Relaxed crystal structures

W3N5 (P4/nmm), relaxed in r2SCAN:
{"group": "P4/nmm", "origin": 2, "cell": {"a": 4.058, "c": 12.83}, "sites": [["W", "2c", 0.25, 0.25, 0.0417], ["W", "2c", 0.25, 0.25, 0.3428], ["W", "2c", 0.25, 0.25, 0.6306], ["N", "2a", 0.75, 0.25, 0], ["N", "2c", 0.25, 0.25, 0.1742], ["N", "2c", 0.25, 0.25, 0.4954], ["N", "4f", 0.75, 0.25, 0.3314]]}

W3N5 (Cmcm), relaxed in r2SCAN:
{"group": "Cmcm", "cell": {"a": 14.617, "b": 5.047, "c": 9.975}, "sites": [["W", "4a", 0, 0, 0], ["W", "4c", 0, 0.3434, 0.25], ["W", "8g", 0.1961, 0.3222, 0.25], ["W", "8g", 0.3986, 0.3279, 0.25], ["N", "8f", 0, 0.6788, 0.1238], ["N", "16h", 0.2008, 0.6573, 0.1384], ["N", "16h", 0.4045, 0.6605, 0.1236]]}

W3N5 (Cm), relaxed in r2SCAN:
{"group": "Cm", "cell": {"a": 5.002, "b": 8.664, "c": 22.897, "beta": 94.18}, "sites": [["W", "2a", 0.3333, 0, 0], ["W", "4b", 0.3474, 0.3286, 0], ["W", "2a", 0.7125, 0, 0.1098], ["W", "2a", 0.0873, 0, 0.2191], ["W", "4b", 0.0801, 0.3309, 0.2191], ["W", "2a", 0.1446, 0, 0.3911], ["W", "4b", 0.1374, 0.3309, 0.3911], ["W", "2a", 0.8425, 0, 0.5003], ["W", "2a", 0.5411, 0, 0.6095], ["W", "4b", 0.5484, 0.3309, 0.6096], ["W", "2a", 0.9412, 0, 0.7809], ["W", "4b", 0.934, 0.3309, 0.7808], ["W", "2a", 0.6395, 0, 0.8902], ["N", "2a", 0.017, 0, 0.0557], ["N", "4b", 0.0334, 0.3388, 0.0557], ["N", "2a", 0.4069, 0, 0.1641], ["N", "4b", 0.3928, 0.3381, 0.1642], ["N", "2a", 0.4374, 0, 0.2742], ["N", "4b", 0.4326, 0.3349, 0.2742], ["N", "2a", 0.458, 0, 0.3359], ["N", "4b", 0.4531, 0.335, 0.3359], ["N", "2a", 0.5009, 0, 0.446], ["N", "4b", 0.4867, 0.3381, 0.446], ["N", "2a", 0.1843, 0, 0.5547], ["N", "4b", 0.1994, 0.3382, 0.5546], ["N", "2a", 0.2286, 0, 0.6647], ["N", "4b", 0.2321, 0.3351, 0.6647], ["N", "2a", 0.2536, 0, 0.7258], ["N", "4b", 0.2502, 0.3351, 0.7258], ["N", "2a", 0.2979, 0, 0.8358], ["N", "4b", 0.283, 0.3381, 0.8358], ["N", "2a", 0.98, 0, 0.9443], ["N", "4b", 0.9962, 0.3387, 0.9443]]}

W3N5 (Cmcm), relaxed in r2SCAN:
{"group": "Cmcm", "cell": {"a": 3.684, "b": 10.04, "c": 10.44}, "sites": [["W", "4c", 0, 0.2065, 0.25], ["W", "8f", 0, 0.117, 0.5497], ["N", "4c", 0, 0.7771, 0.25], ["N", "8f", 0, 0.058, 0.1308], ["N", "8f", 0, 0.3195, 0.0682]]}

W3N5 (C2), relaxed in r2SCAN:
{"group": "C2", "cell": {"a": 8.819, "b": 5.011, "c": 10.93, "beta": 114.28}, "sites": [["W", "2a", 0, 0, 0], ["W", "4c", 0.3268, -0.0028, -0.0006], ["W", "4c", 0.1163, 0.6258, 0.2521], ["W", "2b", 0, 0.3355, 0.5], ["N", "4c", 0.0654, 0.3342, 0.1287], ["N", "4c", 0.4075, 0.3272, 0.1278], ["N", "4c", 0.721, 0.3268, 0.1238], ["N", "4c", 0.3311, 0.6266, 0.3892], ["N", "4c", 0.5347, 0.0476, 0.3752]]}

W3N5 (Cmcm), relaxed in r2SCAN:
{"group": "Cmcm", "cell": {"a": 2.832, "b": 7.089, "c": 14.779}, "sites": [["W", "4c", 0, -0.0087, 0.25], ["W", "8f", 0, 0.7041, 0.1024], ["N", "4c", 0, 0.7001, 0.25], ["N", "8f", 0, 0.4233, 0.143], ["N", "8f", 0, 0.0983, 0.0109]]}

W2N3 (P-62m), relaxed in r2SCAN:
{"group": "P-62m", "cell": {"a": 4.954, "c": 5.218}, "sites": [["W", "1a", 0, 0, 0], ["W", "3g", 0.6583, 0, 0.5], ["N", "6i", 0.3119, 0, 0.2563]]}

W3N5 (Cm), relaxed in r2SCAN:
{"group": "Cm", "cell": {"a": 5.027, "b": 8.663, "c": 24.315, "beta": 93.81}, "sites": [["W", "2a", 0.327, 0, 0], ["W", "4b", 0.3381, 0.3284, 0.0002], ["W", "2a", 0.7204, 0, 0.1053], ["W", "4b", 0.7728, 0.3313, 0.1985], ["W", "2a", 0.8085, 0, 0.2932], ["W", "2a", 0.1509, 0, 0.396], ["W", "4b", 0.1319, 0.3315, 0.3959], ["W", "2a", 0.891, 0, 0.5014], ["W", "4b", 0.9171, 0.3273, 0.5959], ["W", "2a", 0.9098, 0, 0.6903], ["W", "2a", 0.5978, 0, 0.7885], ["W", "4b", 0.606, 0.3311, 0.794], ["W", "2a", 0.6371, 0, 0.9001], ["N", "2a", 0.0097, 0, 0.0527], ["N", "4b", 0.0234, 0.3393, 0.0519], ["N", "2a", 0.3853, 0, 0.152], ["N", "4b", 0.3655, 0.3365, 0.1526], ["N", "2a", 0.0725, 0, 0.2426], ["N", "4b", 0.0785, 0.3382, 0.2443], ["N", "2a", 0.4701, 0, 0.3439], ["N", "4b", 0.4502, 0.3366, 0.3435], ["N", "2a", 0.5036, 0, 0.4471], ["N", "4b", 0.4826, 0.337, 0.4483], ["N", "2a", 0.1826, 0, 0.5491], ["N", "4b", 0.1888, 0.3392, 0.5489], ["N", "2a", 0.5589, 0, 0.6416], ["N", "4b", 0.5443, 0.3366, 0.6399], ["N", "2a", 0.2409, 0, 0.7401], ["N", "4b", 0.2625, 0.3345, 0.7398], ["N", "2a", 0.3003, 0, 0.8444], ["N", "4b", 0.2801, 0.3423, 0.8441], ["N", "2a", 0.9774, 0, 0.948], ["N", "4b", 0.9878, 0.3368, 0.9475]]}

W2N3 (R-3c), relaxed in r2SCAN:
{"group": "R-3c", "cell": {"a": 4.97, "c": 30.236}, "sites": [["W", "6b", 0, 0, 0], ["W", "18e", 0.3288, 0, 0.25], ["N", "36f", 0.0029, 0.3258, 0.0411]]}

WN2 (Cm), relaxed in r2SCAN:
{"group": "Cm", "cell": {"a": 5.297, "b": 8.655, "c": 4.632, "beta": 85.91}, "sites": [["W", "2a", 0.04, 0, 0.015], ["W", "4b", 0.0205, 0.3217, 0.4857], ["N", "2a", 0.304, 0, 0.2233], ["N", "4b", 0.8159, 0.1565, 0.2371], ["N", "2a", 0.5941, 0, 0.6929], ["N", "4b", 0.1314, 0.1676, 0.7191]]}

W3N5 (C2/m), relaxed in r2SCAN:
{"group": "C2/m", "cell": {"a": 9.619, "b": 3.887, "c": 9.67, "beta": 90}, "sites": [["W", "4i", 0.1263, 0, 0.0408], ["W", "4i", 0.7754, 0, 0.28], ["W", "4i", 0.0612, 0, 0.3642], ["N", "4i", 0.6696, 0, 0.0621], ["N", "4i", 0.2406, 0, 0.2418], ["N", "4i", 0.5629, 0, 0.3447], ["N", "4i", 0.946, 0, 0.153], ["N", "4i", 0.8541, 0, 0.453]]}

W3N5 (Pbca), relaxed in r2SCAN:
{"group": "Pbca", "cell": {"a": 5.105, "b": 24.621, "c": 5.715}, "sites": [["W", "8c", 0.0641, 0.2465, 0.1252], ["W", "8c", 0.1188, 0.1361, 0.5909], ["W", "8c", 0.1189, 0.0426, 0.1285], ["N", "8c", 0.0647, 0.6031, 0.6155], ["N", "8c", 0.0685, 0.593, 0.1079], ["N", "8c", 0.224, 0.1989, 0.3856], ["N", "8c", 0.238, 0.1992, 0.8656], ["N", "8c", 0.2515, 0, 0.8722]]}
